Relaxed structures from a DFT study of randomly placed H atoms on C sites in TaC (Fm-3m); 12.0 per 100 lattice sites, or 24% of the C sites

They can include metastable forms, forms that only their symmetry keeps from distorting, and reference structures, such as a clean host or a free molecule. Many lattices were held, and may come from another functional. Learned potentials proposed many of the starting structures, and made any amorphous part.

A periodic cell (79 C, 25 H and 104 Ta atoms), relaxed in PBEsol with the lattice free:
208
Lattice="6.6192 -8.8281 6.6116 -11.0333 -6.6194 0.0037 4.4152 -6.6164 -11.0154" pbc="T T T"
C -4.395 -15.445 -8.831
H -2.169 -13.29 -8.83
Ta -4.426 -13.25 -8.777
Ta 0.017 -13.244 -8.779
H 0.02 -11.192 -8.792
C -4.416 -11.037 -8.803
Ta -2.239 -11.002 -8.827
Ta 2.173 -11.009 -8.822
C -2.234 -8.841 -8.776
Ta 0.006 -8.757 -8.77
C 2.208 -8.799 -8.785
Ta 4.423 -8.796 -8.828
Ta 2.193 -6.668 -8.812
C 4.437 -6.582 -8.784
C 0.009 -17.663 -6.579
Ta -2.187 -17.619 -6.596
Ta 0.016 -15.455 -6.631
Ta -4.429 -15.43 -6.628
C 2.181 -15.441 -6.616
Ta 6.631 -13.256 -6.577
C -4.411 -13.231 -6.626
Ta -2.189 -13.207 -6.597
C -0.007 -13.229 -6.609
Ta 2.171 -13.239 -6.616
C 4.402 -13.233 -6.599
C -6.616 -11.029 -6.595
Ta -4.418 -11.048 -6.608
C -2.218 -11.041 -6.61
Ta -0.009 -11.021 -6.595
C 2.203 -11.017 -6.61
Ta 4.4 -11.008 -6.574
C 6.621 -11.038 -6.593
C -4.432 -8.818 -6.589
Ta -2.221 -8.832 -6.627
C -0.002 -8.807 -6.601
Ta 2.227 -8.815 -6.622
C 4.438 -8.818 -6.614
Ta 0.015 -6.587 -6.599
C 2.21 -6.592 -6.633
Ta 4.403 -6.606 -6.638
Ta 2.202 -4.423 -6.581
H -2.186 -15.431 -6.469
H 6.607 -17.76 -4.496
H -0.001 -15.454 -4.533
Ta -6.621 -11.008 -4.452
C 0.009 -19.834 -4.387
Ta 2.216 -19.836 -4.391
C -2.196 -17.664 -4.383
Ta 0 -17.686 -4.412
C 2.238 -17.673 -4.399
Ta 4.418 -17.678 -4.399
C -4.382 -15.456 -4.406
Ta -2.238 -15.457 -4.383
Ta 2.212 -15.439 -4.386
C 4.403 -15.432 -4.411
Ta 6.582 -15.399 -4.408
H 8.929 -15.425 -4.39
Ta 10.986 -15.411 -4.388
Ta -4.361 -13.251 -4.415
C -2.221 -13.225 -4.44
Ta -0.018 -13.231 -4.448
C 2.19 -13.228 -4.403
Ta 4.417 -13.208 -4.382
C 6.607 -13.246 -4.389
Ta 8.823 -13.204 -4.403
Ta -2.214 -11.074 -4.409
C -0.007 -11.05 -4.432
Ta 2.185 -11.08 -4.392
C -4.42 -11.039 -4.411
C 4.414 -11.007 -4.388
Ta 6.646 -11.046 -4.427
C -6.627 -8.856 -4.421
Ta 4.504 -8.862 -4.408
Ta -4.472 -8.826 -4.375
Ta -0.003 -8.817 -4.429
H 2.041 -8.784 -4.397
H -2.096 -8.7 -4.398
C -4.399 -6.587 -4.378
Ta -2.18 -6.604 -4.376
C 0.021 -6.574 -4.414
Ta 2.183 -6.582 -4.397
H 4.363 -6.607 -4.366
Ta 0.013 -4.395 -4.447
C 2.178 -4.429 -4.439
H -2.202 -15.551 -2.293
Ta 0.021 -19.881 -2.191
Ta 2.216 -17.652 -2.206
Ta -2.197 -17.626 -2.221
H -0.136 -17.569 -2.194
Ta -4.453 -15.455 -2.177
C 2.174 -15.442 -2.179
Ta 4.388 -15.45 -2.189
C 6.603 -15.43 -2.19
H 0.007 -13.46 -2.186
C -4.381 -13.271 -2.211
Ta 6.601 -13.269 -2.187
Ta -2.215 -13.222 -2.21
Ta 2.23 -13.237 -2.177
C 4.411 -13.234 -2.159
H 8.832 -13.028 -2.221
H -6.772 -11.082 -2.176
C -2.215 -11.057 -2.217
Ta -4.377 -11.035 -2.21
Ta 0.009 -10.991 -2.22
C 2.212 -11.02 -2.189
Ta 4.367 -11.013 -2.24
H -0.006 -8.88 -2.249
C -8.82 -8.83 -2.2
Ta -6.62 -8.779 -2.164
C -4.391 -8.842 -2.177
Ta -2.228 -8.822 -2.167
Ta 2.251 -8.81 -2.174
C 4.416 -8.799 -2.193
C -6.617 -6.635 -2.172
Ta -4.381 -6.64 -2.228
C -2.199 -6.609 -2.195
Ta -0.009 -6.61 -2.219
C 2.212 -6.611 -2.212
Ta 4.426 -6.648 -2.199
H 0.072 -4.54 -2.223
Ta -2.251 -4.399 -2.177
Ta 2.196 -4.409 -2.223
Ta 0.001 -2.15 -2.175
Ta 0.01 -15.487 -2.148
H 6.78 -11.008 -2.104
H -2.323 -17.66 -0.063
Ta 0.026 -17.66 0.011
C -4.409 -15.444 0.005
C -0.003 -15.448 -0.009
Ta 2.194 -15.413 0.022
C 4.412 -15.423 0.025
Ta -4.395 -13.262 -0.024
C -2.199 -13.264 -0.007
Ta 0.007 -13.249 0.004
C 2.207 -13.235 0.007
Ta 4.415 -13.235 0.001
C 6.624 -13.234 0.017
Ta -6.609 -11.02 0.041
C -4.404 -11.039 0
Ta -2.191 -11.034 -0.019
C 0.009 -11.041 -0.019
Ta 2.147 -11.038 -0.041
H 4.584 -11.032 0.043
Ta 6.63 -11.029 -0.016
Ta -8.834 -8.86 -0.012
Ta -4.418 -8.866 -0.026
C -6.629 -8.833 0.01
C -2.206 -8.827 -0.029
Ta -0.003 -8.831 0.037
C 2.206 -8.819 -0.024
Ta 4.427 -8.843 0.023
H -8.648 -6.609 -0.003
Ta -6.573 -6.623 0.006
Ta -2.176 -6.607 -0.01
C -0.019 -6.608 -0.015
Ta 2.185 -6.627 -0.046
C 4.41 -6.649 -0.016
H -4.509 -6.5 0.025
C -6.624 -4.421 -0.001
Ta -4.422 -4.427 -0.015
C -2.214 -4.39 -0.016
Ta -0.001 -4.405 0.006
C 2.208 -4.407 -0.012
Ta -2.185 -2.243 -0.015
C -0.024 -2.19 -0.017
Ta -2.213 -15.447 0.051
H 6.542 -11.029 2.052
Ta -4.412 -15.463 2.192
C -2.202 -15.458 2.206
Ta -0.001 -15.46 2.183
C 0.036 -13.255 2.189
H 4.442 -13.28 2.22
C -4.405 -13.244 2.213
Ta -2.188 -13.245 2.2
Ta 2.215 -13.235 2.202
C -6.622 -11.024 2.195
Ta -4.414 -11.025 2.212
C -2.191 -11.041 2.207
Ta -0.017 -11.028 2.202
Ta -6.639 -8.844 2.154
Ta -2.226 -8.822 2.18
C -0.041 -8.825 2.184
Ta 2.208 -8.832 2.194
C 4.409 -8.841 2.225
C -2.249 -6.607 2.198
Ta -0.055 -6.635 2.193
C 2.189 -6.641 2.2
Ta 4.409 -6.623 2.212
C -0.027 -4.409 2.185
Ta 2.23 -4.389 2.211
Ta -2.194 -17.665 2.277
H 2.343 -11.016 2.334
Ta 4.443 -11.01 2.254
H -4.415 -8.752 2.305
Ta -2.222 -15.46 4.353
C -4.42 -15.447 4.43
Ta -4.423 -13.252 4.446
C -2.193 -13.251 4.414
Ta 0.043 -13.252 4.443
C 2.227 -13.242 4.442
C 0.001 -11.056 4.426
Ta -2.214 -11.021 4.428
Ta 2.212 -11.016 4.415
C 4.414 -11.029 4.404
Ta -0.006 -8.847 4.395
C 2.19 -8.827 4.404
Ta 4.4 -8.846 4.38
C 4.415 -6.59 4.432

A periodic cell (79 C, 25 H and 104 Ta atoms), relaxed in PBEsol with the lattice free:
208
Lattice="-11.0086 0.0008 -6.6158 -4.409 8.8235 8.829 4.4106 8.8293 -8.834" pbc="T T T"
C -6.612 8.833 -13.245
Ta -4.445 8.809 -13.245
H -4.419 8.859 -11.184
C -6.622 6.608 -11.041
Ta -4.407 6.601 -11.032
Ta -6.612 8.832 -11.039
Ta -2.178 8.803 -11.032
C -0.02 8.833 -11.03
C -6.575 11.066 -11.032
Ta -4.403 11.062 -11.002
Ta -2.193 6.624 -8.855
Ta 0.002 8.853 -8.877
Ta -6.593 11.035 -8.85
Ta -8.83 4.427 -8.829
H -6.61 4.429 -8.829
C -8.833 6.63 -8.82
C -4.403 6.613 -8.829
Ta -6.606 6.664 -8.84
Ta -8.8 8.84 -8.798
C -6.622 8.82 -8.817
Ta -4.385 8.821 -8.786
C -2.197 8.85 -8.84
C 2.221 8.835 -8.839
C -8.816 11.042 -8.812
C -4.402 11.034 -8.849
Ta -2.194 11.012 -8.848
Ta -8.803 13.243 -8.794
C -6.585 13.241 -8.83
Ta -2.2 8.833 -6.664
H -2.17 10.942 -6.679
Ta -8.803 2.233 -6.638
C -6.603 2.212 -6.602
C -8.809 4.398 -6.611
Ta -6.583 4.398 -6.572
C -4.387 4.411 -6.615
Ta -2.243 4.381 -6.63
C -11.007 6.618 -6.586
Ta -8.828 6.615 -6.606
C -6.584 6.607 -6.59
Ta -4.404 6.611 -6.624
C 2.183 6.627 -6.623
Ta 0.01 6.667 -6.619
C -8.791 8.825 -6.582
Ta -6.563 8.819 -6.605
C -4.352 8.827 -6.631
Ta 2.242 8.839 -6.638
Ta -8.842 11.019 -6.597
C -6.565 11.038 -6.618
Ta -4.356 11.041 -6.638
Ta 0.001 11.048 -6.63
C 2.191 11.072 -6.622
C -4.369 13.243 -6.618
C -8.793 13.268 -6.625
Ta -6.555 13.26 -6.633
Ta -2.221 13.267 -6.601
Ta -8.776 15.445 -6.633
H -10.951 15.508 -6.62
C -6.607 15.46 -6.636
H -2.167 6.743 -6.489
H 0.021 8.86 -6.506
H -10.974 8.795 -4.522
H -8.814 2.149 -4.398
Ta -11.037 2.208 -4.403
Ta -6.61 2.207 -4.449
C -4.444 2.19 -4.431
C -11.033 4.429 -4.418
C -6.614 4.381 -4.414
Ta -4.397 4.439 -4.395
C -2.197 4.441 -4.419
Ta -0.006 4.441 -4.405
Ta -8.83 4.457 -4.403
Ta -10.99 6.604 -4.413
C -8.832 6.599 -4.398
Ta -6.617 6.629 -4.402
C -4.4 6.624 -4.41
Ta -2.189 6.601 -4.423
C 0.002 6.632 -4.419
Ta 2.17 6.635 -4.428
Ta -8.783 8.804 -4.413
C -6.601 8.828 -4.408
Ta -4.414 8.823 -4.409
H -2.164 8.829 -4.415
Ta 0.016 8.835 -4.428
C 2.2 8.853 -4.413
Ta -10.992 11.01 -4.398
C -8.788 11.038 -4.392
Ta -6.59 11.025 -4.392
C -4.381 11.031 -4.421
C 0.015 11.032 -4.417
Ta 2.189 11.013 -4.418
Ta -2.173 11.062 -4.432
C -11.033 13.208 -4.402
Ta -4.369 13.172 -4.415
C -2.172 13.22 -4.434
Ta -0.026 13.223 -4.398
Ta -8.803 13.257 -4.411
C -6.593 13.264 -4.41
Ta -11.015 15.463 -4.367
C -8.81 15.47 -4.42
Ta -6.654 15.456 -4.416
H -4.423 15.461 -4.405
H -2.186 10.861 -2.359
Ta -6.619 4.399 -2.254
H -2.292 6.68 -2.286
H -0.01 8.823 -2.343
Ta -4.433 2.209 -2.199
C -2.234 2.237 -2.209
Ta 0.035 2.199 -2.202
H -13.186 4.429 -2.246
Ta -11.015 4.398 -2.205
C -8.846 4.406 -2.203
C -4.414 4.417 -2.192
Ta -2.213 4.427 -2.199
C 0.018 4.455 -2.234
H -6.657 6.497 -2.201
H -10.89 6.635 -2.24
Ta -8.809 6.573 -2.196
Ta -4.395 6.607 -2.201
Ta -0.006 6.65 -2.207
C -13.191 8.796 -2.172
H -8.792 8.811 -2.191
Ta -6.575 8.841 -2.193
C -4.386 8.82 -2.215
Ta -2.215 8.812 -2.171
Ta -11.028 8.85 -2.159
Ta -13.187 11.02 -2.207
C -11.003 11.006 -2.183
Ta -8.811 11.042 -2.23
C -6.575 11.012 -2.197
Ta -4.403 11.037 -2.21
Ta 0.021 11.034 -2.22
Ta -11.012 13.209 -2.221
C -8.807 13.237 -2.204
Ta -6.606 13.249 -2.178
C -4.402 13.244 -2.2
C 0.008 13.205 -2.233
Ta -2.189 13.306 -2.201
C -2.195 15.441 -2.217
Ta 0.015 15.442 -2.231
C -6.608 15.467 -2.191
Ta -4.41 15.458 -2.186
H -6.631 2.293 -2.11
Ta -0.011 0.048 -0.01
C -4.412 2.215 0.001
Ta -2.23 2.221 0.022
C -0.008 2.213 -0.005
Ta -8.826 4.411 0
H -6.585 4.389 0.002
Ta -4.39 4.423 -0.033
C -2.224 4.419 0.022
Ta -0.021 4.419 0.013
C -13.215 6.613 -0.015
Ta -11.014 6.629 0.042
C -8.81 6.624 0.017
Ta -6.601 6.644 0.005
C -4.401 6.615 0.001
Ta -2.201 6.618 0.018
Ta -13.214 8.815 -0.027
C -11.008 8.845 0.009
Ta -8.795 8.766 0.024
C -6.596 8.805 0.008
Ta -4.395 8.794 -0.029
C -2.205 8.824 -0.011
Ta -0.017 8.824 0.019
C -13.197 11.036 0.016
Ta -11.05 10.984 0.027
Ta -6.566 11.018 0.01
C -4.415 11.019 0.003
Ta -2.2 11.037 0.046
C -0.005 11.03 -0.001
H -8.83 11.056 -0.038
C -6.605 13.238 0.004
Ta -4.41 13.235 -0.044
C -2.217 13.233 -0.01
Ta -0.03 13.17 -0.025
Ta -8.752 13.292 0.004
C -4.397 15.448 -0.017
Ta -2.263 15.429 0.014
H -2.2 6.61 2.09
H -4.4 4.285 2.195
Ta -2.179 4.406 2.196
Ta -8.803 6.605 2.169
C -6.582 6.602 2.179
Ta -4.417 6.631 2.199
Ta -10.975 8.833 2.183
C -8.827 8.821 2.197
Ta -6.638 8.817 2.2
C -4.378 8.803 2.207
Ta -2.191 8.823 2.207
Ta -8.829 11.045 2.249
C -6.619 11.032 2.203
Ta -4.414 10.963 2.199
C -2.205 10.998 2.199
Ta -2.181 13.233 2.188
H -4.415 13.461 2.233
H -13.255 8.816 2.364
Ta -6.526 6.6 4.397
C -4.389 6.616 4.445
Ta -2.248 6.643 4.442
C -6.629 8.828 4.416
Ta -4.402 8.837 4.442
Ta -8.8 8.851 4.422
C -4.41 11.045 4.417
Ta -6.623 11.067 4.39
C -2.216 13.235 4.404
H -11.058 8.802 4.461
Ta -6.63 8.795 6.629
C -4.422 8.827 6.631

A periodic cell (79 C, 25 H and 104 Ta atoms), relaxed in PBEsol with the lattice free:
208
Lattice="0.0067 -8.8308 8.8307 -4.4181 8.8269 8.8235 -13.2316 -2.1956 -2.2055" pbc="T T T"
C -13.248 -2.196 0.007
Ta -11.028 -2.189 -0.017
C -8.814 -2.195 -0.01
Ta -13.25 0.032 0.038
Ta -8.825 -0.039 0.007
C -6.619 -0.01 -0.002
Ta -4.418 -0.023 0.053
H -4.439 -0.051 2.09
C -13.232 -4.4 2.23
Ta -11.009 -4.414 2.205
C -8.8 -4.424 2.217
Ta -4.39 -2.25 2.238
Ta -13.245 -2.194 2.206
C -11.009 -2.225 2.217
Ta -8.813 -2.213 2.215
H -6.594 -2.231 2.249
C -2.212 -2.211 2.229
C -13.22 0.019 2.21
Ta -10.99 0.025 2.182
C -8.802 0.005 2.206
Ta -6.658 0.036 2.185
Ta -2.18 0.029 2.193
C -6.622 2.191 2.212
Ta -8.822 2.218 2.258
H -6.603 -4.289 4.313
C -13.232 -6.626 4.431
C -8.819 -6.634 4.432
Ta -13.23 -4.443 4.437
Ta -8.833 -4.421 4.413
Ta -4.422 -4.401 4.419
C -2.217 -4.443 4.443
Ta -0.011 -4.405 4.423
C -13.224 -2.195 4.442
C -8.802 -2.214 4.413
Ta -6.612 -2.179 4.433
C -4.409 -2.211 4.434
Ta -2.22 -2.174 4.443
Ta -13.276 0.048 4.431
C -11.008 0.008 4.421
Ta -8.799 0.003 4.425
C -2.241 0.027 4.42
H -6.608 0.055 4.377
Ta -15.452 2.216 4.434
C -13.232 2.236 4.409
Ta -11.023 2.214 4.397
C -8.817 2.223 4.421
Ta -6.609 2.184 4.367
C -4.413 2.217 4.436
Ta -2.215 2.191 4.408
H -6.534 4.297 4.386
Ta -13.261 4.381 4.415
Ta -8.805 4.427 4.419
Ta -4.424 4.403 4.415
Ta -11.031 -6.635 4.459
C -10.995 -4.406 4.455
Ta -10.985 -2.201 4.454
Ta -4.421 -0.003 4.457
H -15.476 2.197 6.524
H -13.243 -8.837 6.643
Ta -10.952 -8.826 6.624
C -8.806 -8.822 6.591
Ta -13.199 -6.561 6.633
C -11.04 -6.619 6.613
Ta -8.813 -6.598 6.574
C -6.611 -6.618 6.627
Ta -4.403 -6.588 6.596
C -2.195 -6.636 6.611
C -13.248 -4.416 6.632
Ta -11.031 -4.409 6.645
C -8.816 -4.406 6.623
C -4.412 -4.433 6.612
Ta -2.203 -4.445 6.646
Ta -13.228 -2.225 6.626
C -11.024 -2.2 6.642
Ta -8.811 -2.202 6.602
C -6.612 -2.18 6.612
Ta -4.415 -2.218 6.572
Ta -15.396 -0.043 6.633
C -13.246 0.002 6.636
C -8.829 0.017 6.638
C -4.425 0.002 6.61
Ta -2.241 0.009 6.642
Ta -13.18 2.237 6.63
C -11.021 2.224 6.618
Ta -8.852 2.237 6.584
H -6.617 2.219 6.606
Ta -4.373 2.222 6.576
C -2.219 2.208 6.622
Ta -15.413 4.44 6.615
C -13.224 4.42 6.617
Ta -11.029 4.431 6.578
C -8.824 4.442 6.613
C -4.418 4.41 6.612
C -15.44 6.607 6.604
Ta -8.833 6.575 6.606
C -6.62 6.606 6.614
Ta -6.664 -8.812 6.658
Ta -6.613 -4.416 6.682
C -2.195 -2.21 6.652
Ta -11.02 0.01 6.659
Ta -6.618 0.001 6.675
Ta -6.615 4.432 6.665
Ta -13.218 6.608 6.66
C -11.032 -8.812 8.82
C -2.209 -8.817 8.805
Ta -11.054 -6.655 8.826
Ta -6.534 -6.653 8.834
Ta -2.254 -6.668 8.815
C -13.216 -6.596 8.83
C -4.404 -6.603 8.831
H -8.874 -6.54 8.844
Ta -13.273 -4.454 8.832
H -15.344 -4.433 8.819
H -11.147 -4.399 8.839
Ta -8.783 -4.361 8.83
C -6.608 -4.418 8.834
Ta -4.416 -4.432 8.825
Ta -15.487 -2.167 8.818
C -8.822 -2.174 8.835
Ta -6.65 -2.182 8.833
Ta -2.177 -2.165 8.809
Ta -11.014 -2.132 8.848
H -4.394 -2.101 8.835
C -15.45 -0.014 8.829
Ta -13.257 0.042 8.805
Ta -8.814 0.004 8.775
C -6.609 0.004 8.828
Ta -4.408 -0.007 8.813
C -2.209 -0.004 8.831
H -4.543 2.1 8.825
Ta -15.441 2.185 8.84
C -13.223 2.195 8.839
Ta -11.066 2.164 8.832
H -8.715 2.2 8.843
C -15.435 4.412 8.829
Ta -13.281 4.406 8.829
Ta -8.806 4.45 8.821
C -6.622 4.423 8.804
Ta -4.444 4.445 8.822
C -8.831 6.608 8.832
Ta -6.661 6.647 8.824
C -4.426 6.601 8.821
Ta -11.014 6.669 8.773
Ta -4.416 8.773 8.83
H -2.244 -4.388 8.914
H -13.204 -2.219 8.929
C -11.036 0.012 8.877
Ta -6.647 2.199 8.88
Ta -17.641 4.392 8.851
H -10.985 4.407 8.961
H -15.439 2.205 10.901
Ta -13.193 -6.587 11.022
C -11.032 -6.6 11.028
C -2.203 -6.592 11.026
C -13.22 -4.379 11.035
C -8.822 -4.399 11.044
Ta -6.612 -4.419 10.997
C -4.406 -4.426 11.042
Ta -2.207 -4.443 11.004
C -15.446 -2.215 11.026
Ta -13.211 -2.233 11.024
C -11.02 -2.197 11.043
C -6.604 -2.208 11.036
Ta -15.429 -0.066 11.03
H -13.129 0.001 11.049
Ta -11.035 -0.007 11.023
Ta -6.55 0.007 10.975
C -4.41 -0.01 11.019
C -11.047 2.227 11.037
C -6.624 2.193 11.027
Ta -11.033 4.38 11.007
C -8.832 4.416 11.043
Ta -6.616 4.375 10.995
C -4.411 4.404 11.038
Ta -4.399 -6.557 11.073
Ta -15.412 -4.357 11.064
Ta -11.035 -4.387 11.051
Ta -8.821 -2.241 11.06
Ta -4.454 -2.241 11.086
H -8.939 0.034 11.148
Ta -13.185 2.237 11.053
Ta -4.408 2.217 11.077
Ta -8.849 2.257 11.065
H -13.206 -2.182 13.074
C -15.433 -4.402 13.223
C -10.979 -4.357 13.237
H -2.332 -4.414 13.155
Ta -15.491 -2.188 13.243
Ta -10.987 -2.175 13.245
C -8.832 -2.196 13.241
Ta -6.635 -2.159 13.236
C -4.41 -2.228 13.218
H -6.786 -0.085 13.232
C -15.438 0.003 13.249
Ta -13.284 0.041 13.24
Ta -8.829 0.003 13.227
Ta -4.366 -0.023 13.224
Ta -11.013 2.153 13.245
C -8.826 2.219 13.218
Ta -6.646 2.184 13.231
C -4.383 2.198 13.234
H -10.896 0.08 13.252
H -8.808 0.006 15.274
Ta -4.404 -2.251 15.394
C -4.414 -0.008 15.445
Ta -4.419 2.222 15.377
C -11.02 -2.191 15.457
Ta -6.572 0.004 15.472
